Relaxed point defects in Rh2Ge3Se3 (R-3)

Each is one defect in a periodic cell, named by the atoms that it adds and removes. Nearby atoms may have rearranged, and its site needn't be the most stable one. Unless it was free, the lattice is the bulk crystal's, which may come from another functional.

One Rh vacancy (Ge24Rh15Se24, charge +3), relaxed in r2SCAN:
63
Lattice="-6.0626 -10.5008 0 -12.1253 0 0 0 -7.0005 -9.953" pbc="T T T"
Se -6.933 -8.576 -9.951
Se -8.211 -15.243 -8.908
Se -12.995 -10 -8.901
Se -9.129 -6.276 -8.896
Rh -12.133 -14.01 -8.688
Rh -6.026 -13.98 -8.679
Rh -9.105 -8.788 -8.672
Rh -3.041 -8.718 -8.664
Ge -4.022 -12.645 -8.371
Ge -8.956 -11.196 -8.385
Ge -5.221 -7.66 -8.374
Ge -16.823 -15.519 -7.475
Ge -11.106 -9.203 -7.501
Ge -2.426 -6.758 -7.519
Ge -10.102 -14.061 -7.399
Ge -13.098 -12.221 -7.396
Ge -7.143 -5.234 -7.405
Ge -6.967 -13.388 -6.521
Ge -3.088 -9.833 -6.493
Ge -8.124 -8.278 -6.505
Rh -9.067 -12.273 -6.234
Rh -15.159 -12.215 -6.222
Rh -6.104 -7.02 -6.233
Se -15.025 -14.684 -5.963
Se -11.275 -11.144 -5.965
Se -4.025 -5.653 -5.966
Se -12.93 -5.071 -5.152
Se -13.381 -8.697 -5.091
Se -10.027 -7.251 -5.082
Se -5.228 -12.454 -4.975
Se -8.166 -10.253 -4.978
Se -4.793 -8.801 -4.97
Se -14.26 -11.769 -3.921
Se -6.928 -6.477 -3.92
Se -3.044 -2.776 -3.926
Rh -12.09 -10.484 -3.726
Rh -6.064 -10.503 -3.681
Rh -3.013 -5.291 -3.741
Rh -9.116 -5.24 -3.731
Ge -10.068 -9.183 -3.447
Ge -15.049 -7.689 -3.44
Ge -11.245 -4.134 -3.441
Ge -10.999 -12.283 -2.576
Ge -5.118 -5.316 -2.587
Ge -8.108 -3.39 -2.575
Ge -16.153 -10.623 -2.395
Ge -6.983 -8.683 -2.397
Ge -1.115 -1.713 -2.397
Ge -13.039 -9.859 -1.599
Ge -9.193 -6.364 -1.608
Ge -14.138 -4.801 -1.609
Rh -15.149 -8.779 -1.251
Rh -9.083 -8.723 -1.261
Rh -12.152 -3.519 -1.265
Rh -6.054 -3.498 -1.294
Se -5.198 -7.513 -1.069
Se -9.059 -11.231 -1.046
Se -9.987 -2.235 -1.049
Se -11.298 -8.977 -0.018
Se -14.256 -6.735 -0.014
Se -10.831 -5.303 -0.017
Se -7.298 -5.211 -0.013
Se -3.952 -3.711 -0.001

One Rh vacancy (Ge24Rh15Se24, charge -1), loosely relaxed in r2SCAN:
63
Lattice="-6.0626 -10.5008 0 -12.1253 0 0 0 -7.0005 -9.953" pbc="T T T"
Se -11.281 -15.938 -9.935
Se -14.213 -13.753 -9.929
Se -3.961 -10.752 -9.943
Se -6.891 -8.546 -9.928
Se -8.145 -15.307 -8.971
Se -12.991 -9.963 -8.917
Se -9.107 -6.288 -8.9
Rh -6.016 -14.005 -8.703
Rh -9.092 -8.833 -8.667
Rh -3.057 -8.711 -8.688
Rh -12.088 -13.955 -8.61
Ge -4.033 -12.711 -8.374
Ge -9.175 -11.275 -8.421
Ge -5.154 -7.598 -8.366
Ge -17.065 -15.797 -7.55
Ge -9.81 -13.951 -7.47
Ge -11.19 -8.865 -7.518
Ge -2.048 -6.888 -7.528
Ge -7.166 -5.186 -7.365
Ge -13.043 -12.117 -7.343
Ge -7.095 -13.623 -6.55
Ge -3.12 -9.829 -6.555
Ge -8.089 -8.306 -6.52
Rh -12.117 -7.018 -6.27
Rh -15.179 -12.201 -6.242
Rh -6.086 -6.979 -6.238
Se -15.133 -14.715 -6.034
Se -11.248 -11.019 -6.049
Se -3.896 -5.664 -6.042
Se -5.315 -12.465 -5.038
Se -8.18 -10.238 -4.985
Se -4.792 -8.786 -4.985
Se -13.407 -8.716 -4.976
Se -10.008 -7.251 -4.98
Se -12.94 -5.131 -4.893
Se -14.272 -11.772 -3.94
Se -6.927 -6.461 -3.931
Se -3.059 -2.779 -3.904
Rh -12.084 -10.49 -3.72
Rh -6.075 -10.49 -3.683
Rh -3.039 -5.304 -3.689
Rh -9.118 -5.195 -3.732
Ge -10.054 -9.235 -3.431
Ge -15.072 -7.67 -3.396
Ge -11.22 -4.078 -3.404
Ge -10.977 -12.303 -2.59
Ge -5.138 -5.318 -2.573
Ge -8.107 -3.37 -2.577
Ge -16.156 -10.615 -2.401
Ge -6.999 -8.675 -2.418
Ge -1.163 -1.72 -2.434
Ge -13.017 -9.884 -1.583
Ge -9.177 -6.336 -1.612
Ge -14.19 -4.767 -1.571
Rh -15.119 -8.79 -1.261
Rh -9.095 -8.701 -1.284
Rh -12.184 -3.491 -1.281
Rh -6.063 -3.494 -1.302
Se -5.183 -7.524 -1.062
Se -9.077 -11.212 -1.049
Se -9.995 -2.223 -1.027
Se -10.922 -5.321 -0.107
Se -7.374 -5.199 -0.037

One Rh vacancy (Ge24Rh15Se24, charge -3), relaxed in r2SCAN:
63
Lattice="-6.0626 -10.5008 0 -12.1253 0 0 0 -7.0005 -9.953" pbc="T T T"
Se -15.173 -16.746 -8.907
Se -8.219 -15.299 -8.909
Se -12.971 -9.999 -8.902
Rh -12.124 -14.003 -8.663
Rh -6.019 -14.004 -8.688
Rh -9.127 -8.779 -8.679
Rh -3.052 -8.723 -8.683
Ge -4.021 -12.759 -8.367
Ge -9.05 -11.139 -8.365
Ge -5.128 -7.604 -8.364
Ge -11.213 -8.693 -7.462
Ge -10.068 -14.136 -7.396
Ge -13.049 -12.172 -7.388
Ge -1.941 -6.971 -7.431
Ge -11.095 -5.326 -7.429
Ge -7.192 -5.218 -7.399
Ge -6.963 -13.414 -6.559
Ge -3.1 -9.835 -6.554
Ge -8.144 -8.265 -6.542
Rh -9.063 -12.301 -6.246
Rh -15.142 -12.201 -6.243
Rh -6.125 -7.008 -6.244
Se -15.074 -14.707 -6.014
Se -11.263 -11.059 -6.026
Se -3.958 -5.711 -6.009
Se -5.218 -12.456 -4.996
Se -8.175 -10.255 -4.997
Se -4.803 -8.796 -4.993
Se -13.412 -8.69 -5.021
Se -10.01 -7.255 -5.003
Se -12.924 -5.068 -5.017
Se -14.267 -11.753 -3.932
Se -6.935 -6.482 -3.923
Se -3.045 -2.784 -3.935
Rh -12.08 -10.498 -3.721
Rh -6.065 -10.499 -3.683
Rh -3.025 -5.293 -3.723
Rh -9.122 -5.221 -3.713
Ge -10.081 -9.175 -3.432
Ge -15.038 -7.691 -3.445
Ge -11.264 -4.137 -3.432
Ge -10.996 -12.283 -2.583
Ge -5.121 -5.324 -2.583
Ge -8.119 -3.381 -2.572
Ge -16.137 -10.618 -2.411
Ge -6.993 -8.67 -2.406
Ge -1.124 -1.718 -2.407
Ge -13.016 -9.889 -1.596
Ge -9.181 -6.325 -1.584
Ge -14.177 -4.794 -1.591
Rh -15.117 -8.78 -1.289
Rh -9.094 -8.7 -1.28
Rh -12.177 -3.522 -1.281
Rh -6.058 -3.494 -1.33
Se -9.056 -11.227 -1.041
Se -5.196 -7.531 -1.049
Se -10.004 -2.22 -1.029
Se -11.287 -8.95 -0.024
Se -14.225 -6.753 -0.03
Se -10.861 -5.302 -0.015
Se -7.377 -5.179 -0.027
Se -3.953 -3.807 -0.024
Se -6.864 -1.524 -0.012

One Rh vacancy (Ge24Rh15Se24, charge +2, atomic moments summing to 0.7 μB), relaxed in r2SCAN:
63
Lattice="-6.0626 -10.5008 0 -12.1253 0 0 0 -7.0005 -9.953" pbc="T T T"
Se -3.96 -10.729 -9.947
Se -15.155 -16.766 -8.923
Se -8.191 -15.251 -8.91
Se -12.997 -9.996 -8.889
Rh -12.126 -14.006 -8.676
Rh -6.012 -13.987 -8.685
Rh -9.108 -8.767 -8.679
Rh -3.041 -8.723 -8.668
Ge -4.015 -12.685 -8.365
Ge -8.972 -11.17 -8.385
Ge -5.212 -7.656 -8.37
Ge -16.923 -15.659 -7.49
Ge -11.124 -9.106 -7.47
Ge -2.372 -6.776 -7.514
Ge -10.089 -14.068 -7.396
Ge -13.085 -12.212 -7.385
Ge -7.16 -5.226 -7.396
Ge -6.958 -13.41 -6.524
Ge -3.095 -9.842 -6.504
Ge -8.129 -8.269 -6.514
Rh -9.054 -12.274 -6.243
Rh -15.153 -12.22 -6.225
Rh -6.105 -7.017 -6.233
Se -15.068 -14.707 -5.993
Se -11.26 -11.12 -5.981
Se -4.012 -5.664 -5.971
Se -13.381 -8.696 -5.101
Se -10.051 -7.268 -5.071
Se -12.956 -5.077 -5.082
Se -5.226 -12.459 -4.975
Se -8.16 -10.25 -4.984
Se -4.789 -8.796 -4.974
Se -14.253 -11.774 -3.929
Se -6.933 -6.48 -3.923
Se -3.049 -2.768 -3.931
Rh -12.082 -10.482 -3.73
Rh -6.058 -10.501 -3.68
Rh -3.025 -5.276 -3.733
Rh -9.13 -5.242 -3.731
Ge -15.041 -7.673 -3.45
Ge -10.059 -9.182 -3.442
Ge -11.252 -4.132 -3.432
Ge -11.005 -12.288 -2.58
Ge -5.129 -5.318 -2.584
Ge -8.112 -3.396 -2.583
Ge -16.14 -10.618 -2.404
Ge -6.978 -8.679 -2.395
Ge -1.117 -1.708 -2.401
Ge -13.023 -9.857 -1.605
Ge -9.187 -6.354 -1.598
Ge -14.148 -4.787 -1.603
Rh -15.122 -8.773 -1.278
Rh -9.078 -8.722 -1.256
Rh -12.156 -3.505 -1.257
Rh -6.064 -3.5 -1.293
Se -5.186 -7.517 -1.064
Se -9.984 -2.228 -1.051
Se -9.063 -11.234 -1.049
Se -11.292 -8.972 -0.011
Se -14.242 -6.733 -0.016
Se -10.838 -5.297 -0.01
Se -7.32 -5.207 -0.013
Se -6.93 -1.567 0.001

One Rh vacancy (Ge24Rh15Se24, charge -2, atomic moments summing to 0.8 μB), relaxed in r2SCAN:
63
Lattice="-6.0626 -10.5008 0 -12.1253 0 0 0 -7.0005 -9.953" pbc="T T T"
Se -15.163 -16.732 -8.905
Se -8.192 -15.298 -8.911
Se -12.988 -9.995 -8.903
Rh -12.118 -14.005 -8.657
Rh -6.01 -13.991 -8.69
Rh -9.126 -8.758 -8.679
Rh -3.045 -8.737 -8.684
Ge -4.012 -12.754 -8.357
Ge -9.043 -11.133 -8.374
Ge -5.142 -7.624 -8.368
Ge -11.22 -8.709 -7.483
Ge -1.96 -6.95 -7.476
Ge -10.061 -14.131 -7.392
Ge -13.047 -12.176 -7.378
Ge -11.068 -5.298 -7.432
Ge -7.184 -5.222 -7.393
Ge -6.961 -13.408 -6.56
Ge -3.092 -9.835 -6.533
Ge -8.138 -8.264 -6.542
Rh -9.06 -12.289 -6.252
Rh -15.137 -12.203 -6.234
Rh -6.11 -7.017 -6.245
Se -15.072 -14.708 -6.015
Se -11.259 -11.035 -6.031
Se -3.937 -5.725 -6.013
Se -5.22 -12.459 -4.991
Se -8.167 -10.254 -4.998
Se -4.8 -8.8 -4.987
Se -13.423 -8.704 -5.001
Se -10.044 -7.275 -5.032
Se -12.942 -5.085 -5.034
Se -14.261 -11.769 -3.924
Se -6.935 -6.484 -3.929
Se -3.049 -2.78 -3.942
Rh -12.082 -10.497 -3.716
Rh -6.061 -10.501 -3.68
Rh -3.037 -5.287 -3.728
Rh -9.135 -5.233 -3.724
Ge -10.076 -9.18 -3.435
Ge -15.047 -7.685 -3.436
Ge -11.267 -4.142 -3.435
Ge -10.999 -12.29 -2.584
Ge -5.131 -5.32 -2.585
Ge -8.123 -3.397 -2.572
Ge -16.134 -10.613 -2.407
Ge -6.988 -8.673 -2.401
Ge -1.124 -1.717 -2.409
Ge -13.021 -9.881 -1.593
Ge -9.186 -6.33 -1.586
Ge -14.176 -4.791 -1.596
Rh -15.116 -8.771 -1.283
Rh -9.091 -8.707 -1.273
Rh -12.176 -3.519 -1.278
Rh -6.064 -3.496 -1.316
Se -9.058 -11.23 -1.045
Se -5.193 -7.526 -1.049
Se -10.004 -2.22 -1.034
Se -11.286 -8.956 -0.016
Se -14.221 -6.744 -0.023
Se -10.86 -5.302 -0.012
Se -7.379 -5.185 -0.028
Se -3.961 -3.783 -0.002
Se -6.886 -1.532 -0.007

One Ge vacancy (Ge23Rh16Se24, charge -2, atomic moments summing to 1.6 μB), relaxed in r2SCAN:
63
Lattice="-6.0626 -10.5008 0 -12.1253 0 0 0 -7.0005 -9.953" pbc="T T T"
Se -14.212 -13.725 -9.926
Se -10.881 -12.287 -9.92
Se -7.345 -12.193 -9.944
Se -3.953 -10.745 -9.944
Se -6.911 -8.538 -9.947
Se -8.187 -15.279 -8.928
Se -13.001 -9.91 -8.94
Se -9.132 -6.279 -8.918
Rh -12.105 -14.071 -8.69
Rh -6.01 -13.984 -8.694
Rh -9.118 -8.798 -8.689
Rh -3.064 -8.685 -8.709
Ge -9.047 -11.158 -8.355
Ge -5.169 -7.619 -8.369
Ge -4.006 -12.703 -8.341
Ge -17.069 -15.794 -7.556
Ge -2.016 -6.886 -7.573
Ge -11.242 -8.914 -7.54
Ge -10.121 -14.114 -7.363
Ge -7.168 -5.214 -7.379
Ge -6.974 -13.371 -6.572
Ge -3.064 -9.877 -6.61
Ge -8.117 -8.29 -6.567
Rh -12.117 -7.009 -6.271
Rh -9.081 -12.279 -6.237
Rh -15.19 -12.226 -6.207
Rh -6.113 -7.017 -6.236
Se -11.374 -11.118 -6.112
Se -15.125 -14.727 -6.028
Se -3.928 -5.733 -6.011
Se -5.235 -12.462 -4.981
Se -8.178 -10.252 -4.993
Se -4.765 -8.808 -5.001
Se -13.386 -8.711 -4.986
Se -10.014 -7.255 -4.971
Se -12.957 -5.043 -4.974
Se -14.255 -11.779 -3.947
Se -6.925 -6.469 -3.923
Se -3.063 -2.774 -3.934
Rh -12.071 -10.492 -3.742
Rh -6.064 -10.494 -3.681
Rh -3.032 -5.292 -3.71
Rh -9.126 -5.218 -3.71
Ge -10.078 -9.229 -3.425
Ge -15.064 -7.666 -3.412
Ge -11.23 -4.118 -3.394
Ge -11.008 -12.284 -2.593
Ge -5.13 -5.317 -2.575
Ge -8.112 -3.377 -2.573
Ge -16.134 -10.61 -2.41
Ge -6.99 -8.67 -2.404
Ge -1.121 -1.704 -2.405
Ge -13.019 -9.879 -1.614
Ge -9.203 -6.323 -1.563
Ge -14.166 -4.784 -1.564
Rh -15.118 -8.77 -1.272
Rh -9.093 -8.707 -1.282
Rh -12.171 -3.492 -1.278
Rh -6.064 -3.494 -1.302
Se -9.081 -11.214 -1.067
Se -5.189 -7.517 -1.054
Se -10.001 -2.219 -1.04
Se -11.29 -8.974 -0.028

One Ge vacancy (Ge23Rh16Se24, charge -1, atomic moments summing to 0.8 μB), loosely relaxed in r2SCAN:
63
Lattice="-6.0626 -10.5008 0 -12.1253 0 0 0 -7.0005 -9.953" pbc="T T T"
Se -11.298 -15.944 -9.921
Se -14.22 -13.725 -9.94
Se -10.873 -12.282 -9.933
Se -7.343 -12.187 -9.943
Se -3.949 -10.744 -9.947
Se -6.906 -8.529 -9.947
Se -8.176 -15.276 -8.923
Se -13.001 -9.92 -8.944
Se -9.145 -6.283 -8.927
Rh -12.112 -14.078 -8.667
Rh -6.006 -13.979 -8.695
Rh -9.12 -8.796 -8.694
Rh -3.06 -8.686 -8.714
Ge -9.042 -11.154 -8.355
Ge -3.999 -12.701 -8.345
Ge -5.17 -7.645 -8.349
Ge -17.07 -15.787 -7.553
Ge -2.015 -6.894 -7.568
Ge -11.244 -8.923 -7.54
Ge -10.063 -14.146 -7.389
Ge -7.205 -5.27 -7.4
Ge -6.963 -13.365 -6.568
Ge -3.055 -9.871 -6.607
Ge -8.127 -8.301 -6.563
Rh -12.114 -7.008 -6.275
Rh -9.089 -12.286 -6.241
Rh -15.179 -12.227 -6.207
Rh -6.114 -7.031 -6.229
Se -11.391 -11.142 -6.103
Se -15.099 -14.727 -6.031
Se -3.933 -5.736 -6.014
Se -5.219 -12.447 -4.989
Se -8.187 -10.264 -4.993
Se -4.77 -8.814 -5.003
Se -13.384 -8.708 -4.984
Se -10.01 -7.251 -4.975
Se -12.957 -5.042 -4.977
Se -14.251 -11.772 -3.943
Se -6.927 -6.473 -3.922
Se -3.063 -2.773 -3.935
Rh -12.067 -10.485 -3.729
Rh -6.071 -10.495 -3.68
Rh -3.037 -5.288 -3.717
Rh -9.117 -5.215 -3.718
Ge -10.077 -9.217 -3.421
Ge -15.068 -7.662 -3.417
Ge -11.226 -4.118 -3.401
Ge -11.002 -12.285 -2.592
Ge -5.134 -5.314 -2.577
Ge -8.107 -3.37 -2.576
Ge -16.138 -10.613 -2.414
Ge -7.002 -8.674 -2.404
Ge -1.124 -1.704 -2.407
Ge -13.035 -9.863 -1.607
Ge -9.194 -6.307 -1.567
Ge -14.169 -4.775 -1.573
Rh -15.133 -8.765 -1.275
Rh -9.105 -8.686 -1.266
Rh -12.17 -3.488 -1.28
Rh -6.064 -3.49 -1.297
Se -9.084 -11.206 -1.068
Se -5.2 -7.519 -1.056
Se -9.999 -2.218 -1.046

One Ge vacancy (Ge23Rh16Se24, charge -3, atomic moments summing to 0.8 μB), loosely relaxed in r2SCAN:
63
Lattice="-6.0626 -10.5008 0 -12.1253 0 0 0 -7.0005 -9.953" pbc="T T T"
Se -14.217 -13.724 -9.925
Se -10.906 -12.289 -9.893
Se -7.348 -12.191 -9.941
Se -3.954 -10.744 -9.943
Se -6.911 -8.544 -9.945
Se -8.197 -15.278 -8.924
Se -12.996 -9.889 -8.946
Se -9.133 -6.275 -8.918
Rh -12.115 -14.089 -8.7
Rh -6.014 -13.985 -8.695
Rh -9.115 -8.794 -8.689
Rh -3.064 -8.682 -8.711
Ge -3.988 -12.719 -8.352
Ge -9.055 -11.158 -8.358
Ge -5.168 -7.61 -8.376
Ge -17.072 -15.791 -7.557
Ge -2.018 -6.881 -7.575
Ge -11.237 -8.899 -7.541
Ge -7.16 -5.181 -7.352
Ge -10.185 -14.083 -7.33
Ge -6.977 -13.372 -6.568
Ge -3.04 -9.911 -6.631
Ge -8.111 -8.28 -6.571
Rh -12.118 -7.007 -6.271
Rh -9.078 -12.267 -6.231
Rh -15.189 -12.249 -6.222
Rh -6.109 -7.012 -6.237
Se -11.357 -11.087 -6.108
Se -3.928 -5.73 -6.013
Se -9.078 -4.242 -6.029
Se -5.235 -12.467 -4.977
Se -8.167 -10.243 -4.993
Se -4.753 -8.815 -5.01
Se -13.381 -8.71 -4.984
Se -10.014 -7.257 -4.968
Se -12.962 -5.05 -4.969
Se -14.249 -11.793 -3.97
Se -6.922 -6.467 -3.922
Se -3.066 -2.772 -3.933
Rh -12.067 -10.491 -3.743
Rh -6.061 -10.496 -3.676
Rh -3.034 -5.294 -3.708
Rh -9.13 -5.225 -3.701
Ge -10.071 -9.235 -3.425
Ge -15.058 -7.669 -3.413
Ge -11.236 -4.117 -3.398
Ge -11.011 -12.284 -2.595
Ge -5.13 -5.32 -2.573
Ge -8.114 -3.379 -2.578
Ge -16.128 -10.613 -2.414
Ge -6.979 -8.673 -2.398
Ge -1.119 -1.702 -2.403
Ge -13.014 -9.889 -1.612
Ge -9.22 -6.328 -1.551
Ge -14.167 -4.787 -1.562
Rh -15.113 -8.774 -1.276
Rh -9.082 -8.718 -1.288
Rh -12.172 -3.492 -1.28
Rh -6.066 -3.497 -1.307
Se -9.089 -11.218 -1.07
Se -5.18 -7.507 -1.052
Se -9.998 -2.225 -1.042
Se -11.286 -8.975 -0.044

One Se vacancy (Ge24Rh16Se23, charge +2), relaxed in r2SCAN:
63
Lattice="-6.0626 -10.5008 0 -12.1253 0 0 0 -7.0005 -9.953" pbc="T T T"
Se -3.965 -10.746 -9.924
Se -6.901 -8.55 -9.946
Se -15.193 -16.76 -8.904
Se -8.195 -15.279 -8.921
Se -13.006 -9.961 -8.898
Rh -12.124 -14.005 -8.652
Rh -6.016 -13.975 -8.712
Rh -9.103 -8.771 -8.703
Rh -3.059 -8.711 -8.687
Ge -3.987 -12.728 -8.389
Ge -9.038 -11.147 -8.419
Ge -5.154 -7.607 -8.36
Ge -11.193 -8.838 -7.558
Ge -2.013 -6.887 -7.559
Ge -17.077 -15.786 -7.534
Ge -10.068 -14.121 -7.38
Ge -13.058 -12.195 -7.361
Ge -7.177 -5.211 -7.375
Ge -6.948 -13.081 -6.774
Ge -3.122 -9.84 -6.558
Ge -8.087 -8.276 -6.569
Rh -9.055 -12.242 -6.27
Rh -12.101 -7.053 -6.283
Rh -15.159 -12.218 -6.238
Rh -6.092 -7.002 -6.233
Se -15.126 -14.73 -6.035
Se -11.265 -11.021 -6.027
Se -3.87 -5.71 -5.987
Se -5.27 -12.509 -5.002
Se -8.181 -10.226 -4.988
Se -4.801 -8.812 -4.982
Se -13.394 -8.701 -4.958
Se -10.024 -7.273 -4.973
Se -14.262 -11.773 -3.95
Se -3.003 -2.796 -3.963
Se -6.933 -6.482 -3.921
Rh -12.084 -10.502 -3.722
Rh -6.074 -10.524 -3.689
Rh -3.121 -5.302 -3.671
Rh -9.132 -5.231 -3.729
Ge -10.092 -9.22 -3.391
Ge -15.124 -7.678 -3.388
Ge -11.064 -4.038 -3.22
Ge -10.983 -12.299 -2.595
Ge -8.073 -3.369 -2.612
Ge -5.162 -5.368 -2.533
Ge -16.156 -10.614 -2.412
Ge -7.002 -8.712 -2.394
Ge -1.151 -1.712 -2.401
Ge -13.027 -9.888 -1.586
Ge -9.188 -6.357 -1.581
Ge -14.248 -4.789 -1.539
Rh -15.133 -8.793 -1.259
Rh -9.098 -8.721 -1.26
Rh -6.056 -3.5 -1.303
Rh -12.212 -3.523 -1.246
Se -9.998 -2.226 -1.057
Se -9.081 -11.228 -1.045
Se -5.196 -7.56 -1.049
Se -11.294 -8.959 -0.004
Se -14.232 -6.763 -0.004
Se -10.865 -5.306 -0.001
Se -7.354 -5.2 -0.033

One Se vacancy (Ge24Rh16Se23, charge -2), relaxed in r2SCAN:
63
Lattice="-6.0626 -10.5008 0 -12.1253 0 0 0 -7.0005 -9.953" pbc="T T T"
Se -10.84 -12.309 -9.947
Se -3.952 -10.738 -9.943
Se -8.18 -15.255 -8.931
Se -12.986 -9.966 -8.859
Se -9.18 -6.237 -8.862
Rh -6.001 -13.943 -8.72
Rh -9.118 -8.761 -8.696
Rh -3.051 -8.702 -8.678
Rh -12.13 -13.997 -8.64
Ge -3.99 -12.69 -8.39
Ge -9.038 -11.134 -8.4
Ge -5.159 -7.616 -8.375
Ge -11.2 -8.778 -7.517
Ge -2.031 -6.851 -7.511
Ge -17.152 -15.7 -7.414
Ge -10.069 -14.118 -7.384
Ge -13.058 -12.162 -7.368
Ge -7.197 -5.201 -7.354
Ge -6.911 -13.101 -6.721
Ge -3.107 -9.828 -6.56
Ge -8.113 -8.267 -6.564
Rh -9.058 -12.261 -6.265
Rh -15.157 -12.201 -6.241
Rh -12.141 -6.995 -6.234
Rh -6.102 -7.009 -6.243
Se -11.258 -11.039 -6.011
Se -3.881 -5.719 -6.009
Se -9.073 -4.209 -5.981
Se -5.285 -12.508 -5.014
Se -8.175 -10.232 -4.981
Se -4.78 -8.8 -4.982
Se -10.034 -7.26 -4.969
Se -13.407 -8.708 -4.943
Se -2.973 -2.819 -3.969
Se -14.264 -11.78 -3.936
Se -6.932 -6.504 -3.933
Rh -12.067 -10.502 -3.71
Rh -6.071 -10.512 -3.68
Rh -3.03 -5.32 -3.707
Rh -9.14 -5.227 -3.695
Ge -11.5 -4.447 -3.49
Ge -10.075 -9.216 -3.394
Ge -15.051 -7.684 -3.385
Ge -10.959 -12.309 -2.61
Ge -5.118 -5.319 -2.602
Ge -8.144 -3.399 -2.575
Ge -16.156 -10.626 -2.398
Ge -6.981 -8.677 -2.407
Ge -1.073 -1.758 -2.413
Ge -13.021 -9.906 -1.567
Ge -9.189 -6.331 -1.588
Ge -14.129 -4.803 -1.611
Rh -9.082 -8.704 -1.267
Rh -12.138 -3.538 -1.255
Rh -6.056 -3.487 -1.33
Rh -15.127 -8.797 -1.244
Se -9.033 -11.232 -1.062
Se -5.186 -7.546 -1.056
Se -10.01 -2.242 -1.05
Se -11.287 -8.947 -0.016
Se -14.225 -6.754 -0.008
Se -7.352 -5.183 -0.043
Se -6.91 -1.543 -0.012

One Se vacancy (Ge24Rh16Se23, charge -4, atomic moments summing to 1.6 μB), relaxed in r2SCAN:
63
Lattice="-6.0626 -10.5008 0 -12.1253 0 0 0 -7.0005 -9.953" pbc="T T T"
Se -6.886 -8.518 -9.952
Se -3.969 -10.729 -9.933
Se -8.18 -15.259 -8.946
Se -12.998 -9.992 -8.886
Se -9.166 -6.245 -8.866
Rh -6.024 -13.931 -8.72
Rh -9.105 -8.784 -8.694
Rh -3.048 -8.691 -8.672
Rh -12.135 -13.992 -8.646
Ge -8.994 -11.155 -8.368
Ge -5.149 -7.589 -8.372
Ge -4.061 -12.656 -8.35
Ge -11.204 -8.808 -7.544
Ge -2.014 -6.844 -7.516
Ge -17.183 -15.684 -7.425
Ge -10.077 -14.109 -7.383
Ge -13.061 -12.154 -7.371
Ge -7.21 -5.2 -7.369
Ge -3.106 -9.813 -6.554
Ge -8.114 -8.263 -6.563
Ge -6.983 -13.581 -6.493
Rh -9.054 -12.286 -6.266
Rh -12.114 -7.013 -6.272
Rh -15.154 -12.182 -6.229
Rh -6.102 -6.997 -6.243
Se -15.136 -14.693 -5.987
Se -11.262 -11.051 -6.018
Se -3.882 -5.7 -5.996
Se -5.27 -12.482 -5.013
Se -8.157 -10.253 -5.006
Se -4.774 -8.784 -4.987
Se -13.389 -8.685 -4.957
Se -10.034 -7.247 -4.971
Se -2.983 -2.814 -3.959
Se -14.254 -11.772 -3.93
Se -6.943 -6.494 -3.93
Rh -12.063 -10.492 -3.715
Rh -6.057 -10.499 -3.684
Rh -3.063 -5.295 -3.697
Rh -9.138 -5.213 -3.707
Ge -11.488 -4.363 -3.547
Ge -10.06 -9.22 -3.415
Ge -15.021 -7.64 -3.369
Ge -10.963 -12.307 -2.6
Ge -5.135 -5.318 -2.589
Ge -8.146 -3.396 -2.573
Ge -16.148 -10.617 -2.402
Ge -6.972 -8.667 -2.417
Ge -1.073 -1.748 -2.427
Ge -13.016 -9.889 -1.581
Ge -9.187 -6.32 -1.597
Ge -14.099 -4.821 -1.649
Rh -15.122 -8.788 -1.259
Rh -9.08 -8.696 -1.283
Rh -12.139 -3.523 -1.275
Rh -6.076 -3.487 -1.32
Se -9.028 -11.222 -1.059
Se -5.194 -7.547 -1.068
Se -10.008 -2.233 -1.045
Se -11.282 -8.931 -0.022
Se -14.241 -6.734 -0.004
Se -10.84 -5.305 -0.003
Se -7.346 -5.188 -0.026

One Se vacancy (Ge24Rh16Se23, charge +1, atomic moments summing to 0.7 μB), loosely relaxed in r2SCAN:
63
Lattice="-6.0626 -10.5008 0 -12.1253 0 0 0 -7.0005 -9.953" pbc="T T T"
Se -3.964 -10.745 -9.933
Se -6.897 -8.555 -9.942
Se -8.188 -15.273 -8.922
Se -12.998 -9.966 -8.9
Se -9.155 -6.255 -8.89
Rh -12.124 -14.007 -8.654
Rh -6.012 -13.965 -8.717
Rh -9.11 -8.769 -8.701
Rh -3.055 -8.712 -8.687
Ge -3.987 -12.717 -8.39
Ge -9.045 -11.144 -8.413
Ge -5.156 -7.614 -8.36
Ge -11.203 -8.795 -7.552
Ge -17.109 -15.755 -7.485
Ge -2.019 -6.876 -7.539
Ge -10.07 -14.124 -7.382
Ge -13.055 -12.191 -7.368
Ge -7.181 -5.215 -7.38
Ge -6.944 -13.089 -6.762
Ge -3.117 -9.839 -6.558
Ge -8.104 -8.27 -6.565
Rh -9.061 -12.251 -6.266
Rh -15.155 -12.219 -6.236
Rh -12.122 -7.021 -6.25
Rh -6.101 -7.004 -6.234
Se -15.117 -14.728 -6.028
Se -11.268 -11.021 -6.028
Se -3.87 -5.721 -6
Se -5.263 -12.518 -4.992
Se -8.186 -10.23 -4.985
Se -4.802 -8.813 -4.983
Se -13.406 -8.707 -4.955
Se -10.034 -7.264 -4.961
Se -2.997 -2.807 -3.964
Se -14.264 -11.774 -3.944
Se -6.929 -6.48 -3.922
Rh -12.082 -10.505 -3.719
Rh -6.075 -10.526 -3.688
Rh -3.075 -5.313 -3.692
Rh -9.127 -5.235 -3.73
Ge -10.092 -9.22 -3.388
Ge -15.092 -7.686 -3.39
Ge -11.118 -4.077 -3.273
Ge -10.978 -12.302 -2.604
Ge -5.134 -5.34 -2.565
Ge -8.084 -3.376 -2.607
Ge -16.158 -10.618 -2.404
Ge -6.997 -8.707 -2.395
Ge -1.146 -1.718 -2.4
Ge -13.027 -9.904 -1.576
Ge -9.189 -6.354 -1.584
Ge -14.22 -4.805 -1.563
Rh -15.131 -8.795 -1.253
Rh -9.094 -8.719 -1.259
Rh -12.207 -3.53 -1.252
Rh -6.054 -3.496 -1.317
Se -5.192 -7.55 -1.055
Se -10 -2.24 -1.058
Se -9.072 -11.229 -1.045
Se -11.289 -8.962 -0.004
Se -14.231 -6.763 -0.006
Se -10.866 -5.31 -0.005
Se -7.359 -5.194 -0.042
